Relaxed surfaces of TmMoNb3S8 (P63/mmc)

Miller indices refer to the conventional cell with roughly a = 6.7 Å, c = 13.7 Å. A slab's termination, or an adsorbate's site, needn't be the most stable one. Unless it was free, the lattice is the bulk crystal's, which may come from another functional.

A (0001) slab (4 Mo, 12 Nb, 32 S and 4 Tm atoms), relaxed in r2SCAN:
52
Lattice="6.6505 0 0 0 11.519 0 0 0 28.8477" pbc="T T F"
Tm 0 11.491 7.975
S 0 3.854 9.446
S 3.325 9.592 9.411
S 1.688 0.998 9.472
S 4.962 0.998 9.472
S 3.325 3.903 9.512
S 1.698 6.68 9.497
S 4.953 6.68 9.497
S 0 9.53 9.469
Nb 1.649 2.93 11.038
Nb 5.002 2.93 11.038
Nb 0 5.746 11.034
Nb 1.714 8.62 11.02
Nb 4.936 8.62 11.02
Mo 0 11.506 11.008
Nb 3.325 11.46 11.029
Mo 3.325 5.766 11.056
S 0 9.586 12.549
S 1.658 0.958 12.556
S 4.992 0.958 12.556
S 0 3.847 12.631
S 3.325 3.85 12.612
S 1.66 6.722 12.602
S 4.991 6.722 12.602
S 3.325 9.598 12.628
Tm 3.325 5.788 14.436
Tm 0 11.49 14.412
S 0 1.91 16.236
S 3.325 1.912 16.216
S 0 7.68 16.22
S 1.666 10.556 16.246
S 4.985 10.556 16.246
S 1.667 4.802 16.291
S 4.983 4.802 16.291
S 3.325 7.692 16.299
Nb 3.325 0.014 17.814
Nb 1.676 2.829 17.809
Nb 4.974 2.829 17.809
Nb 0 5.818 17.819
Mo 3.325 5.772 17.84
Nb 1.611 8.659 17.828
Nb 5.04 8.659 17.828
Mo 0 11.513 17.791
S 0 1.856 19.335
S 3.325 1.906 19.402
S 1.637 4.761 19.376
S 5.013 4.761 19.376
S 0 7.687 19.437
S 3.325 7.749 19.378
S 1.627 10.598 19.35
S 5.023 10.598 19.35
Tm 3.325 5.788 20.873

A (0001) slab (2 Mo, 6 Nb, 16 S and 2 Tm atoms), relaxed in r2SCAN with the first 13 atoms held:
26
Lattice="6.6505 0 0 -3.3253 5.7595 0 0 0 27.0668" pbc="T T F"
S 0 1.919 10.8
S -1.663 4.8 10.8
S 1.663 4.8 10.8
S 3.325 1.92 10.862
Tm 0 0 12.643
S 0 3.84 14.424
S 1.662 0.96 14.486
S 4.989 0.96 14.486
S 3.325 3.84 14.486
Mo 0 0 16.03
Nb -1.623 2.903 16.03
Nb 1.623 2.903 16.03
Nb 0 5.713 16.03
S 0 1.895 7.744
S 3.325 1.92 7.686
S -1.684 4.812 7.744
S 1.684 4.812 7.744
Mo 0 0 9.273
Nb 3.325 0.049 9.25
Nb 1.705 2.855 9.25
Nb 4.945 2.855 9.25
S 1.668 0.963 17.589
S 4.983 0.963 17.589
S 0 3.84 17.646
S 3.325 3.834 17.589
Tm 0 0 19.275
